Relaxed crystal structures

LiZrAs (P4/nmm), relaxed in r2SCAN:
{"group": "P4/nmm", "origin": 2, "cell": {"a": 3.737, "c": 7.3}, "sites": [["Li", "2a", 0.75, 0.25, 0], ["Zr", "2c", 0.25, 0.25, 0.3717], ["As", "2c", 0.25, 0.25, 0.7573]]}

LiScSb (P4/nmm), relaxed in r2SCAN:
{"group": "P4/nmm", "origin": 2, "cell": {"a": 4.057, "c": 7.639}, "sites": [["Li", "2a", 0.75, 0.25, 0], ["Sc", "2c", 0.25, 0.25, 0.3657], ["Sb", "2c", 0.25, 0.25, 0.7498]]}

LiScGe (P4/nmm), relaxed in r2SCAN:
{"group": "P4/nmm", "origin": 2, "cell": {"a": 3.923, "c": 6.987}, "sites": [["Li", "2a", 0.75, 0.25, 0], ["Sc", "2c", 0.25, 0.25, 0.3447], ["Ge", "2c", 0.25, 0.25, 0.7414]]}

LiZrGa (P4/nmm), relaxed in r2SCAN:
{"group": "P4/nmm", "origin": 2, "cell": {"a": 3.828, "c": 7.502}, "sites": [["Li", "2a", 0.75, 0.25, 0], ["Zr", "2c", 0.25, 0.25, 0.3672], ["Ga", "2c", 0.25, 0.25, 0.7403]]}

LiZrSn (P4/nmm), relaxed in r2SCAN:
{"group": "P4/nmm", "origin": 2, "cell": {"a": 3.958, "c": 7.95}, "sites": [["Li", "2a", 0.75, 0.25, 0], ["Zr", "2c", 0.25, 0.25, 0.3801], ["Sn", "2c", 0.25, 0.25, 0.751]]}

LiScSn (P4/nmm), relaxed in r2SCAN:
{"group": "P4/nmm", "origin": 2, "cell": {"a": 4.168, "c": 7.372}, "sites": [["Li", "2a", 0.75, 0.25, 0], ["Sc", "2c", 0.25, 0.25, 0.3423], ["Sn", "2c", 0.25, 0.25, 0.7431]]}
